Relaxed surfaces of Ba2Ir9Al9 (Amm2)

Miller indices refer to the conventional cell with roughly a = 4.2 Å, b = 4.2 Å, c = 37.5 Å. A slab's termination, or an adsorbate's site, needn't be the most stable one. Unless it was free, the lattice is the bulk crystal's, which may come from another functional.

A (119) slab (45 Al, 10 Ba and 45 Ir atoms), relaxed in r2SCAN+rVV10 with the first 32 atoms held:
100
Lattice="5.9203 0 0 -1.475 23.0632 0 0 0 27.2073" pbc="T T F"
Al -0.006 2.04 11.539
Al 2.954 2.042 11.54
Al -0.003 12.533 11.711
Al 2.957 12.525 11.705
Ir 4.434 0.014 11.918
Ir 4.436 10.461 12.058
Al -0.002 19.103 12.733
Ir 1.475 6.596 12.949
Ir 1.477 17.09 13.122
Ir 4.437 17.096 13.126
Al -0.006 4.545 13.311
Al 2.954 4.543 13.309
Al 2.957 15.018 13.469
Al -0.003 15.096 13.524
Ba 2.958 20.21 13.516
Ir 1.474 2.432 13.63
Ir 4.434 2.444 13.638
Ba 4.435 7.689 13.723
Ir 1.476 12.886 13.773
Ir 4.436 12.912 13.792
Al -0.007 0.332 13.957
Al 2.953 0.331 13.956
Al -0.005 10.816 14.122
Al 2.956 10.824 14.127
Ir -0.002 21.367 14.335
Ir 1.475 8.751 14.474
Al 2.957 17.393 15.149
Ir 4.434 4.886 15.366
Ir 1.476 15.386 15.542
Ir 4.436 15.38 15.538
Al -0.007 2.833 15.726
Al 2.953 2.835 15.728
Al 0.007 22.351 8.129
Ba 4.437 0.754 8.322
Ir 1.475 9.951 8.376
Ba 4.432 11.175 8.382
Ir 1.595 20.489 8.398
Ir 4.317 20.5 8.397
Al 0.012 7.93 8.566
Al 2.937 7.929 8.567
Al 2.985 18.306 8.586
Al -0.016 18.532 8.701
Ir 4.436 5.873 8.914
Ir 1.474 5.956 8.943
Al 0.07 3.87 9.13
Al 2.88 3.871 9.132
Ir 4.46 16.296 9.066
Ir 1.448 16.391 9.077
Al 0.08 14.318 9.308
Al 2.874 14.36 9.319
Ir 1.475 1.779 9.438
Ir 1.48 12.228 9.602
Al 2.954 20.945 10.378
Ir 4.436 8.391 10.546
Ir 1.483 18.882 10.752
Ir 4.432 18.866 10.752
Al -0.016 6.269 10.926
Al 2.966 6.268 10.926
Al -0.007 16.765 11.062
Al 2.954 16.832 11.093
Ir 4.435 4.117 11.238
Ba -0.002 21.925 11.193
Ir 1.474 4.137 11.268
Ba 1.475 9.424 11.295
Ir 1.472 14.609 11.438
Ir 4.435 14.557 11.382
Al -0.007 13.294 15.896
Al 2.952 13.36 15.884
Ba -0.006 18.484 15.943
Ir 1.474 0.746 15.992
Ir 4.433 0.75 16.021
Ba 1.475 5.95 16.136
Ir 4.43 11.181 16.144
Ir 1.477 11.209 16.161
Al 1.495 21.667 16.331
Al 4.421 21.668 16.332
Al -0.021 9.115 16.504
Al 2.966 9.11 16.515
Ir 2.959 19.571 16.696
Ir 4.432 6.958 16.893
Al 0.006 15.646 17.628
Ir 1.471 3.113 17.828
Ir 1.505 13.607 17.882
Ir 4.398 13.643 17.884
Al 0.064 1.023 18.116
Al 2.881 1.025 18.116
Al -0.025 11.648 18.342
Ir -0.001 21.985 18.297
Ir 2.957 22.091 18.35
Al 2.963 11.571 18.365
Ir 1.459 9.502 18.495
Ir 4.447 9.496 18.513
Al 1.458 19.996 18.663
Al 4.458 19.999 18.664
Al 0.045 7.469 18.845
Al 2.899 7.491 18.85
Ba 2.964 16.579 18.886
Ir -0.002 18.027 18.897
Ir 1.477 5.423 19.033
Ba 4.432 4.232 19.056

A (001) slab (9 Al, 2 Ba and 9 Ir atoms), relaxed in r2SCAN+rVV10 with the first 11 atoms held:
20
Lattice="4.1855 0 0 0 4.1871 0 0 0 33.2715" pbc="T T F"
Ir 2.093 0 12.295
Ir 0 2.094 12.28
Al 0 0 13.818
Al 2.093 2.094 13.821
Ir 2.093 0 15.286
Ba 0 2.094 16.626
Ir 2.093 0 17.927
Al 0 0 19.408
Al 2.093 2.094 19.418
Ir 2.093 0 20.929
Ir 0 2.094 20.897
Ba 0 2.094 7.854
Ir 2.093 0 9.337
Al 0 0 10.736
Al 2.093 2.094 10.737
Al 0 0 22.438
Al 2.093 2.094 22.564
Ir 2.093 0 23.934
Ir 0 2.094 23.942
Al 0 0 25.246

A (117) slab (36 Al, 8 Ba and 36 Ir atoms), relaxed in r2SCAN+rVV10 with the first 32 atoms held:
80
Lattice="5.9203 0 0 1.4841 21.4898 0 0 0 26.3203" pbc="T T F"
Al 2.957 9.768 11.513
Al 5.917 9.771 11.515
Ba 4.437 12.942 11.57
Al 2.958 16.101 11.619
Al 5.918 16.093 11.615
Al 1.475 1.255 11.896
Ir 1.476 7.707 12.068
Ir 4.436 7.72 12.075
Ir 1.477 14.081 12.197
Ir 1.478 20.794 12.513
Ir 4.439 20.788 12.509
Ba 4.435 2.443 12.55
Al 2.956 5.656 12.629
Al 5.916 5.657 12.63
Al 5.918 18.768 13.087
Al 2.958 18.852 13.133
Ir 1.475 3.684 13.233
Ir 4.436 10.341 13.517
Ir 1.477 16.712 13.645
Ir 4.437 16.683 13.629
Al 2.956 8.344 14.108
Al 5.916 8.341 14.107
Ba 1.476 11.515 14.164
Al 2.957 14.666 14.208
Al 5.917 14.674 14.213
Al 5.918 21.317 14.49
Ir 1.475 6.293 14.669
Ir 4.435 6.28 14.662
Ir 4.436 12.654 14.791
Ba 1.474 1.015 15.143
Ir 1.477 19.361 15.102
Ir 4.437 19.367 15.106
Al 5.943 21.436 8.042
Al 2.935 21.472 8.07
Ba 1.474 14.331 8.445
Ir 4.435 13.152 8.579
Ir 1.475 19.467 8.592
Ir 4.438 19.556 8.587
Al 2.972 11.171 8.994
Al 5.9 11.171 8.995
Al 3.035 17.546 9.048
Al 5.841 17.551 9.068
Al 4.434 2.739 9.511
Ba 1.476 3.981 9.607
Ir 1.476 9.176 9.558
Ir 4.437 9.252 9.566
Ir 4.436 15.521 9.574
Ir 2.951 0.811 9.871
Ir 5.913 0.798 9.883
Al 3.02 7.207 9.997
Al 5.853 7.206 9.998
Ir 4.437 5.192 10.54
Al 2.955 20.184 10.526
Al 5.915 20.29 10.549
Ir 1.476 11.846 10.914
Ir 1.474 18.068 11.079
Ir 4.435 18.12 11.121
Al 2.961 4.195 15.194
Al 5.912 4.197 15.195
Al 5.913 17.342 15.616
Al 2.956 17.296 15.728
Ir 4.438 2.167 15.796
Ir 1.474 8.866 16.173
Ir 1.475 15.275 16.177
Ir 4.432 15.261 16.208
Al 2.894 6.819 16.709
Al 5.977 6.816 16.71
Al 2.889 13.301 16.683
Al 5.981 13.301 16.681
Ir 1.478 4.748 17.131
Ir 1.475 11.275 17.13
Al 2.96 19.847 17.145
Ir 4.434 4.842 17.158
Ba 4.433 10.113 17.246
Ir 1.365 17.993 17.518
Ir 4.541 17.952 17.511
Al 2.934 2.807 17.706
Al 5.942 2.809 17.705
Ir 1.481 0.857 18.126
Ba 5.928 20.957 18.204

A (1 1 11) slab (45 Al, 10 Ba and 45 Ir atoms), relaxed in r2SCAN+rVV10 with the first 38 atoms held:
100
Lattice="5.9203 0 0 1.4864 24.8905 0 0 0 26.6425" pbc="T T F"
Ir 1.475 11.083 11.33
Ir 4.435 11.088 11.335
Al 2.954 8.987 11.474
Al 5.915 9.059 11.537
Ir 1.474 6.835 11.57
Ir 4.434 6.86 11.591
Al 2.953 4.748 11.722
Al 5.914 4.741 11.716
Ir 1.473 2.652 11.866
Ba 2.956 14.15 12.025
Ir 5.918 23.609 12.378
Al 1.477 21.531 12.538
Al 4.437 21.533 12.54
Ir 2.957 19.41 12.661
Ir 5.917 19.399 12.651
Al 1.476 17.276 12.772
Al 4.436 17.277 12.773
Ir 5.916 15.222 12.952
Ba 2.958 24.623 13.255
Al 2.954 11.188 13.377
Ir 4.434 9.146 13.569
Ir 1.474 9.152 13.574
Al 5.914 7.051 13.713
Ir 1.473 4.923 13.831
Ir 4.433 4.899 13.809
Al 2.953 7.123 13.776
Al 2.952 2.805 13.955
Al 5.912 2.812 13.961
Ir 4.432 0.716 14.106
Ba 5.915 12.213 14.264
Ir 2.957 21.673 14.617
Al 1.476 19.597 14.779
Al 4.436 19.594 14.777
Ir 2.956 17.463 14.89
Ir 5.916 17.474 14.9
Al 1.475 15.341 15.012
Al 4.435 15.34 15.011
Ir 2.954 13.286 15.192
Al 2.978 0.478 8.137
Al 5.887 0.479 8.136
Ir 4.432 2.504 8.141
Ba 1.471 3.707 8.25
Al 1.465 21.301 8.344
Al 4.451 21.303 8.345
Ir 2.957 23.318 8.301
Ir 5.919 23.356 8.335
Ir 5.917 19.36 8.497
Al 2.968 14.775 8.999
Al 5.944 10.744 9.133
Ir 4.561 12.923 9.15
Ir 1.351 12.936 9.154
Al 2.944 10.956 9.261
Ir 1.497 8.719 9.419
Ir 4.412 8.81 9.439
Ba 5.923 16.188 9.405
Al 3.031 6.734 9.47
Al 5.842 6.77 9.481
Ir 4.438 4.64 9.584
Ir 1.473 0.746 10.157
Al 1.487 23.49 10.342
Al 4.429 23.49 10.342
Al 1.502 19.187 10.479
Al 4.414 19.187 10.48
Ir 2.958 21.325 10.469
Ir 5.918 21.343 10.504
Ir 2.958 17.138 10.675
Ba 4.433 1.695 11.002
Al 5.91 13.175 11.191
Ba 5.917 22.653 15.49
Al 5.916 9.276 15.64
Ir 1.461 7.228 15.829
Ir 4.445 7.237 15.832
Ir 1.464 2.953 16.002
Ir 4.437 2.981 16.019
Al 2.952 5.071 15.95
Al 5.907 5.163 15.962
Al 2.934 0.864 16.15
Al 5.923 0.856 16.164
Ir 2.955 23.569 16.329
Ba 2.953 10.345 16.715
Ir 5.914 19.676 16.902
Ir 5.915 15.485 17.026
Al 1.412 17.582 17.013
Al 4.499 17.581 17.014
Ir 2.956 15.576 17.07
Ir 5.918 11.433 17.201
Al 1.441 13.488 17.209
Al 4.47 13.487 17.208
Al 2.958 7.014 17.811
Ir 1.418 5.137 17.99
Ir 4.478 5.115 17.987
Ir 1.487 1.012 18.192
Ir 4.412 1.015 18.171
Ba 2.954 20.647 18.24
Al 2.937 3.146 18.251
Al 5.915 3.055 18.276
Ir 5.92 21.83 18.338
Al 1.429 23.886 18.341
Al 4.48 23.862 18.336
Ba 5.919 8.002 18.927

A (119) slab (45 Al, 10 Ba and 45 Ir atoms), relaxed in r2SCAN+rVV10 with the first 36 atoms held:
100
Lattice="5.9203 0 0 -1.475 23.0632 0 0 0 27.6665" pbc="T T F"
Ir 2.957 19.657 11.702
Ir 4.434 7.042 11.842
Al -0.005 15.684 12.517
Ir 1.473 3.176 12.733
Ir 1.475 13.671 12.906
Ir 4.435 13.677 12.91
Al -0.008 1.125 13.095
Al 2.952 1.123 13.093
Al 2.954 11.598 13.253
Al -0.006 11.677 13.308
Ba 2.956 16.791 13.3
Ir -0.003 22.076 13.414
Ir 2.957 22.088 13.422
Ba 4.433 4.27 13.507
Ir 1.474 9.466 13.557
Ir 4.434 9.493 13.576
Al 1.476 19.974 13.74
Al 4.436 19.976 13.741
Al -0.007 7.396 13.906
Al 2.953 7.404 13.911
Ir -0.005 17.948 14.119
Ir 1.473 5.332 14.258
Al 2.954 13.974 14.933
Ir 4.432 1.466 15.149
Ir 1.474 11.967 15.326
Ir 4.434 11.961 15.322
Al 1.476 22.479 15.512
Al 4.436 22.477 15.51
Al -0.007 9.889 15.669
Al 2.953 9.967 15.724
Ba -0.006 15.081 15.717
Ir -0.005 20.378 15.838
Ir 2.956 20.366 15.83
Ba 1.472 2.56 15.923
Ir 1.473 7.783 15.993
Ir 4.433 7.756 15.974
Ir 1.473 6.508 8.147
Ba 4.431 7.726 8.115
Ba 2.949 20.15 8.123
Ir 4.531 16.925 8.247
Al 0.01 4.499 8.334
Al 2.936 4.499 8.334
Ir 1.384 16.906 8.256
Al 2.982 14.96 8.351
Al -0.028 14.873 8.512
Ir 1.473 2.525 8.728
Ir 4.432 2.467 8.697
Al 0.034 0.457 8.921
Al 2.91 0.457 8.922
Ir 4.412 12.827 8.85
Ir 1.508 12.918 8.865
Al 0.074 10.887 9.086
Al 2.881 10.859 9.109
Ir -0.003 21.55 9.259
Ir 1.467 8.778 9.359
Al 2.96 17.424 10.117
Ir 4.435 4.971 10.324
Ir 1.489 15.411 10.556
Ir 4.418 15.392 10.557
Al -0.02 2.848 10.71
Al 2.965 2.847 10.71
Ba -0.001 18.54 10.706
Al -0.007 13.291 10.842
Al 2.954 13.368 10.894
Ir 4.432 0.703 11.036
Ir 1.471 0.743 11.082
Ba 1.474 5.986 11.071
Ir 4.434 11.106 11.171
Ir 1.468 11.153 11.224
Al 1.484 21.657 11.286
Al 4.43 21.656 11.286
Al 2.956 9.064 11.445
Al -0.013 9.071 11.452
Al 1.477 18.254 16.129
Al 4.435 18.254 16.129
Al -0.025 5.681 16.293
Al 2.967 5.668 16.297
Ir 2.957 16.178 16.489
Ir 4.431 3.516 16.672
Al 0.001 12.214 17.435
Ir -0.004 22.76 17.618
Ir 1.437 10.128 17.77
Ir 4.465 10.15 17.772
Al 1.413 20.682 17.926
Al 4.498 20.681 17.926
Al 2.961 8.036 18.072
Ir -0.004 18.594 18.118
Al -0.021 8.115 18.188
Ir 2.956 18.681 18.152
Ir 1.462 5.996 18.29
Ir 4.441 5.998 18.316
Ba 2.959 13.445 18.452
Al 1.449 16.625 18.47
Al 4.463 16.627 18.469
Al 0.029 3.992 18.65
Al 2.913 4.003 18.652
Ir -0.003 14.654 18.671
Ir 1.473 1.971 18.842
Ba 4.432 0.779 18.859
Al 2.943 10.291 19.602

A (1 1 13) slab (45 Al, 10 Ba and 45 Ir atoms), relaxed in r2SCAN+rVV10 with the first 38 atoms held:
100
Lattice="5.9203 0 0 -1.4727 26.9201 0 0 0 26.3074" pbc="T T F"
Ir 1.473 0.336 11.992
Al -0.007 2.431 12.016
Al 2.953 2.437 12.023
Ir 1.474 4.529 12.045
Ir 2.957 14.888 12.05
Al 4.437 16.95 12.041
Al 1.477 16.951 12.042
Ir 4.434 4.552 12.068
Al 2.954 6.682 12.128
Al -0.005 10.833 12.138
Ir -0.002 19.086 12.108
Ir 2.958 19.076 12.097
Al -0.006 6.749 12.197
Ir 1.475 8.782 12.159
Ir 4.435 8.788 12.164
Al 1.478 21.211 12.163
Al 4.439 21.209 12.161
Ir 2.959 23.294 12.175
Ba 2.956 11.781 13.107
Ba -0.001 24.231 13.133
Al -0.008 0.321 14.093
Al 2.952 0.315 14.086
Ir 1.473 2.436 14.138
Ir 4.433 2.414 14.115
Ir -0.005 12.772 14.12
Al 1.476 14.834 14.111
Al 4.436 14.835 14.112
Ir 2.959 25.141 14.063
Al -0.007 4.566 14.198
Ir 1.474 6.672 14.234
Ir 4.434 6.667 14.229
Al 2.954 8.717 14.208
Ir -0.003 16.96 14.167
Ir 2.957 16.97 14.178
Al 1.477 19.094 14.231
Al 4.437 19.096 14.233
Ir -0.002 21.178 14.245
Al 2.953 4.633 14.267
Ir 2.958 19.36 7.958
Al 1.496 21.32 7.955
Al 4.422 21.319 7.956
Ir -0.001 23.337 8.085
Ir 2.96 23.372 8.123
Al 1.509 25.394 8.094
Al 4.411 25.395 8.094
Ir 4.434 0.493 8.263
Ba 1.476 1.676 8.47
Ba 2.96 16.119 8.72
Ir 4.441 2.502 9.887
Al 3.033 4.596 9.937
Al 0.023 8.618 9.939
Al 1.47 19.063 9.915
Al 4.447 19.063 9.915
Al -0.077 4.628 9.951
Al 2.966 12.621 10.039
Ir -0.001 17.067 10.022
Ir 1.497 6.578 10.06
Ir 4.413 6.666 10.087
Al 2.944 8.803 10.086
Ir 1.364 10.779 10.113
Ir 4.547 10.766 10.112
Ir -0.001 21.179 10.081
Ir 2.959 21.201 10.119
Al 1.469 23.346 10.135
Al 4.45 23.345 10.134
Ir 0.001 25.502 10.128
Ba 0.001 13.93 10.866
Ba 2.961 26.374 11.051
Ba 2.958 22.075 15.191
Ba -0.006 9.724 15.322
Ir 2.952 10.764 15.936
Ir 1.465 0.27 16.136
Al 1.507 12.8 16.148
Al 4.402 12.801 16.147
Ir 2.955 14.805 16.127
Ir -0.006 22.91 16.114
Al 1.457 25.1 16.103
Al 4.454 25.092 16.123
Ir 4.433 0.295 16.157
Al -0.015 2.464 16.242
Al -0.007 6.435 16.222
Ir -0.004 14.886 16.177
Al 2.95 2.361 16.275
Ir 1.486 4.503 16.332
Ir 4.417 4.511 16.339
Al 1.543 16.892 16.296
Al 4.369 16.892 16.296
Ir 2.955 18.988 16.354
Ba 2.954 7.615 17.393
Ba -0.006 19.845 17.781
Ir 2.964 21.015 17.959
Al 1.519 23.029 18.134
Al 4.39 23.067 18.143
Ir 2.929 25.086 18.137
Ir 0.026 25.08 18.161
Ir 1.38 2.306 18.269
Ir 4.518 2.268 18.265
Al 2.962 4.175 18.342
Al -0.002 0.166 18.389
Al 2.929 0.318 18.386

A (1 1 11) slab (45 Al, 10 Ba and 45 Ir atoms), relaxed in r2SCAN+rVV10 with the first 39 atoms held:
100
Lattice="5.9203 0 0 1.4864 24.8905 0 0 0 26.8366" pbc="T T F"
Ba 1.481 15.222 11.369
Al 1.477 1.787 11.491
Ir 1.483 24.642 11.688
Ir 4.443 24.636 11.683
Al 5.923 22.541 11.827
Ir 1.482 20.414 11.944
Ir 4.442 20.389 11.923
Al 2.962 22.613 11.89
Al 2.961 18.295 12.069
Al 5.921 18.302 12.075
Ir 4.441 16.206 12.219
Ba 4.437 2.813 12.378
Ir 1.48 12.272 12.731
Al 2.959 10.194 12.891
Al 5.919 10.196 12.892
Ir 1.478 8.063 13.004
Ir 4.439 8.074 13.014
Al 2.958 5.939 13.125
Al 5.918 5.94 13.126
Ir 1.477 3.885 13.305
Ba 4.44 13.286 13.608
Al 5.923 24.742 13.73
Ir 1.482 22.7 13.922
Ir 4.442 22.706 13.927
Al 2.961 20.604 14.066
Al 5.921 20.677 14.129
Ir 1.481 18.452 14.162
Ir 4.441 18.477 14.183
Al 2.96 16.366 14.314
Al 5.92 16.359 14.308
Ir 1.48 14.27 14.458
Ba 1.476 0.877 14.617
Ir 4.439 10.336 14.97
Al 2.958 8.26 15.132
Al 5.918 8.258 15.13
Ir 4.437 6.126 15.243
Ir 1.477 6.137 15.253
Al 2.957 4.004 15.365
Al 5.917 4.003 15.364
Ba 4.443 6.893 7.72
Al 2.946 14.042 8.493
Al 5.935 14.041 8.494
Ir 1.481 16.053 8.5
Ir 4.439 11.983 8.649
Ba 4.441 17.269 8.622
Al 2.905 9.972 8.683
Al 5.976 9.973 8.684
Ir 1.481 12.047 8.69
Ir 1.481 7.948 8.81
Al 4.453 3.406 9.242
Ir 0.11 1.558 9.472
Ir 2.845 1.576 9.469
Al 2.993 24.292 9.473
Al 5.91 24.49 9.613
Al 2.889 20.318 9.835
Al 6.001 20.287 9.824
Ir 4.463 22.268 9.771
Ir 1.463 22.359 9.792
Ir 1.486 18.187 9.943
Ba 1.486 4.768 9.951
Ir 4.441 14.298 10.518
Al 2.975 12.147 10.693
Al 5.905 12.148 10.693
Al 2.95 7.86 10.848
Al 5.931 7.86 10.848
Ir 4.44 9.978 10.804
Ir 1.479 10.02 10.853
Ir 4.442 5.842 10.988
Ir 4.436 1.907 15.503
Ba 1.478 11.314 15.844
Al 2.965 22.805 16.019
Ir 1.484 20.776 16.194
Ir 4.439 20.761 16.188
Al 5.92 18.611 16.308
Al 2.953 18.712 16.274
Ir 1.48 16.523 16.369
Ir 4.434 16.496 16.352
Al 2.977 14.404 16.514
Al 5.896 14.411 16.495
Ir 4.435 12.223 16.691
Ba 5.924 23.857 17.212
Ir 1.475 8.337 17.257
Ir 1.477 4.151 17.372
Ir 4.438 4.235 17.41
Al 2.895 6.247 17.363
Al 5.979 6.246 17.365
Ir 1.484 0.168 17.526
Al 2.929 2.153 17.515
Al 5.949 2.151 17.513
Al 5.93 20.549 18.199
Ir 1.568 18.653 18.305
Ir 4.348 18.693 18.304
Ir 1.451 14.562 18.52
Ir 4.466 14.557 18.548
Ba 4.434 9.304 18.619
Al 2.969 16.574 18.598
Al 5.896 16.725 18.58
Ir 1.484 10.491 18.69
Al 2.91 12.55 18.7
Al 5.961 12.513 18.694

A (102) slab (27 Al, 6 Ba and 27 Ir atoms), relaxed in r2SCAN+rVV10 with the first 20 atoms held:
60
Lattice="4.1855 0 0 2.0928 19.2873 0 0 0 27.6048" pbc="T T F"
Ir 2.093 9.443 11.987
Al 4.186 0.469 12.136
Al 4.186 10.846 12.299
Ir 2.093 1.913 12.457
Ir 2.093 12.349 12.634
Al 4.186 3.534 12.818
Al 4.186 13.836 12.964
Ir 2.093 4.903 13.122
Ir 2.093 15.269 13.283
Ba 4.186 7.605 13.723
Ir 2.093 17.847 13.856
Al 2.093 0.006 14.178
Al 2.093 10.389 14.343
Ir 4.186 1.49 14.508
Ir 4.186 11.881 14.674
Al 2.093 2.986 14.841
Al 2.093 13.384 15.009
Ir 4.186 4.441 15.164
Al 2.093 5.827 15.472
Ba 4.186 16.122 15.617
Ir 2.093 10.743 7.948
Al 4.186 1.425 8.22
Al 4.186 12.002 8.178
Ir 2.093 2.82 8.509
Al 4.186 4.391 8.697
Ir 2.093 13.371 8.721
Al 4.186 14.862 8.814
Ir 2.093 5.676 9.121
Ba 4.186 8.46 9.071
Ir 2.093 16.207 9.242
Ir 2.093 18.732 9.746
Al 2.093 0.836 10.04
Al 2.093 11.274 10.278
Ir 4.186 2.405 10.519
Ir 4.186 12.83 10.661
Al 2.093 3.886 10.803
Al 2.093 14.372 10.957
Ir 4.186 5.391 11.09
Al 2.093 6.827 11.325
Ba 4.186 17.038 11.468
Ir 2.093 8.506 16.132
Al 2.093 18.818 16.182
Al 4.186 9.901 16.387
Ir 2.093 0.987 16.479
Ir 2.093 11.458 16.622
Al 4.186 2.569 16.842
Al 4.186 12.954 17.07
Ir 2.093 3.952 17.236
Ir 2.093 14.353 17.465
Ba 4.186 6.576 18.049
Ir 2.093 16.842 18.002
Al 4.186 18.328 18.286
Ir 4.186 0.459 18.44
Al 2.093 9.618 18.388
Ir 4.186 11.009 18.635
Al 2.093 12.353 19.02
Al 2.093 1.631 19.132
Ir 4.186 3.119 19.203
Al 2.093 4.166 19.771
Ba 4.186 15.244 19.864

A (001) slab (18 Al, 4 Ba and 18 Ir atoms), relaxed in r2SCAN+rVV10 with the first 24 atoms held:
40
Lattice="5.9203 0 0 0.0023 5.9203 0 0 0 34.6273" pbc="T T F"
Ir 1.481 1.48 12.28
Ir 4.441 1.48 12.295
Ir 1.482 4.44 12.295
Ir 4.442 4.44 12.28
Al 0 0 13.818
Al 2.96 0 13.821
Al 0.001 2.96 13.821
Al 2.961 2.96 13.818
Ir 4.441 1.48 15.286
Ir 1.482 4.44 15.286
Ba 1.481 1.48 16.626
Ba 4.442 4.44 16.626
Ir 4.441 1.48 17.927
Ir 1.482 4.44 17.927
Al 0 0 19.408
Al 2.96 0 19.418
Al 0.001 2.96 19.418
Al 2.961 2.96 19.408
Ir 1.481 1.48 20.897
Ir 4.441 1.48 20.929
Ir 1.482 4.44 20.929
Ir 4.442 4.44 20.897
Al 0 0 22.462
Al 2.961 2.96 22.462
Ba 4.441 4.442 7.875
Ir 4.441 1.48 9.393
Ir 1.482 4.44 9.393
Al 0.025 0.025 10.712
Al 2.935 0.025 10.711
Al 0.026 2.935 10.711
Al 2.936 2.935 10.712
Al 0.001 2.96 22.524
Al 2.96 0 22.571
Ir 1.468 1.493 23.965
Ir 4.455 1.494 23.956
Ir 1.468 4.426 23.956
Ir 4.454 4.428 23.965
Al 0 0 25.257
Al 2.961 2.96 25.257
Ba 2.96 0 26.727

A (017) slab (36 Al, 8 Ba and 36 Ir atoms), relaxed in r2SCAN+rVV10 with the first 36 atoms held:
80
Lattice="4.1871 0 0 0 23.8552 0 0 0 30.1523" pbc="T T F"
Ir 2.094 8.182 12.117
Ir 0 4.485 12.342
Al 0 21.327 12.496
Al 2.094 17.622 12.727
Ba 2.094 14.123 12.798
Al 2.094 10.635 12.861
Al 0 6.947 13.078
Ir 0 23.747 13.265
Ir 2.094 20.123 13.433
Ir 0 16.466 13.627
Ir 0 9.442 13.789
Ba 2.094 2.295 14.046
Ir 2.094 5.765 13.998
Al 2.094 22.614 14.147
Al 0 18.91 14.377
Al 0 11.927 14.507
Al 2.094 8.157 14.789
Al 0 4.651 14.865
Ir 0 21.397 15.093
Ir 0 14.382 15.248
Ir 2.094 10.753 15.421
Ir 0 7.056 15.646
Al 0 0.042 15.799
Al 2.094 20.192 16.031
Ba 2.094 16.694 16.101
Al 2.094 13.205 16.164
Al 0 9.518 16.382
Ir 0 2.462 16.568
Ir 2.094 22.693 16.736
Ir 0 19.036 16.93
Ir 0 12.012 17.092
Ba 2.094 4.866 17.35
Ir 2.094 8.335 17.302
Al 2.094 1.329 17.45
Al 0 21.48 17.68
Al 0 14.498 17.81
Al 0 6.592 8.111
Ir 0 9.044 8.687
Ir 2.094 5.568 9.002
Ba 2.094 11.553 9.091
Al 0 18.582 9.323
Al 2.094 8.017 9.551
Al 2.094 15.124 9.637
Al 0 4.222 9.664
Ir 0 21 10.013
Ir 2.094 17.542 10.24
Ir 0 13.863 10.371
Ba 2.094 23.535 10.369
Ir 0 6.848 10.608
Ir 2.094 3.212 10.689
Al 2.094 20.035 10.854
Al 0 16.323 11.028
Al 0 9.366 11.151
Al 2.094 5.594 11.52
Al 0 2.096 11.567
Ir 0 11.781 11.891
Ir 0 18.802 11.89
Al 2.094 10.71 18.11
Al 0 7.216 18.222
Ir 0 0.127 18.315
Ir 0 17 18.545
Ir 2.094 13.314 18.655
Al 0 2.623 19.018
Ir 0 9.627 19
Al 2.094 22.766 19.337
Al 2.094 15.789 19.418
Al 0 12.16 19.621
Ir 0 5.07 19.822
Ba 2.094 19.243 19.789
Ir 2.094 1.378 19.955
Ir 0 21.736 20.15
Ir 0 14.63 20.253
Ir 2.094 11.04 20.619
Al 2.094 3.874 20.756
Ba 2.094 7.384 20.837
Al 0 0.26 20.897
Ir 0 2.662 21.402
Al 2.094 13.584 21.352
Al 0 10.138 21.463
Ir 0 12.484 22.044

A (100) slab (27 Al, 6 Ba and 27 Ir atoms), relaxed in r2SCAN+rVV10 with the first 20 atoms held:
60
Lattice="4.1855 0 0 2.0928 18.8273 0 0 0 26.2678" pbc="T T F"
Ir 4.186 1.318 12.087
Al 2.093 2.799 12.087
Ir 4.186 4.32 12.087
Al 2.093 5.853 12.087
Ir 4.186 7.344 12.087
Al 2.093 8.763 12.087
Ir 2.093 11.536 12.087
Al 4.186 12.973 12.087
Ir 2.093 14.513 12.087
Al 4.186 16.036 12.087
Ir 2.093 17.504 12.087
Ba 2.093 0.017 14.181
Al 4.186 2.809 14.181
Ir 2.093 4.288 14.181
Al 4.186 5.948 14.181
Ir 2.093 7.351 14.181
Ba 4.186 10.118 14.181
Al 2.093 12.971 14.181
Ir 4.186 14.499 14.181
Al 2.093 16.039 14.181
Al 2.093 5.778 7.796
Al 2.092 8.739 7.759
Al 4.185 13.013 7.84
Al 4.185 16.063 7.849
Al 2.093 2.782 7.869
Ir 4.185 7.264 7.944
Ir 2.092 11.593 7.926
Ir 4.185 1.352 7.952
Ir 4.186 4.326 8.023
Ir 2.092 14.52 8.043
Ir 2.092 17.495 7.953
Ba 2.092 0.016 9.9
Ba 4.186 10.169 9.891
Al 4.186 2.768 9.989
Ir 2.093 4.279 10.042
Al 4.186 5.929 10.023
Ir 2.093 7.361 9.98
Al 2.092 12.936 9.992
Ir 4.185 14.509 10.041
Al 2.092 16.086 9.995
Ir 4.185 4.333 16.187
Al 2.093 5.851 16.237
Ir 2.093 14.513 16.18
Al 2.092 2.773 16.305
Ir 4.185 7.376 16.271
Al 2.093 8.807 16.334
Al 4.185 12.92 16.293
Al 4.186 16.062 16.298
Ir 4.185 1.298 16.375
Ir 2.091 11.515 16.356
Ir 2.094 17.517 16.392
Ir 4.185 14.489 18.243
Al 4.185 2.977 18.306
Ir 2.092 4.335 18.259
Ir 2.092 7.256 18.276
Al 2.092 13.072 18.313
Al 2.092 15.882 18.34
Al 4.185 5.901 18.413
Ba 2.092 0.013 18.645
Ba 4.186 9.883 18.699
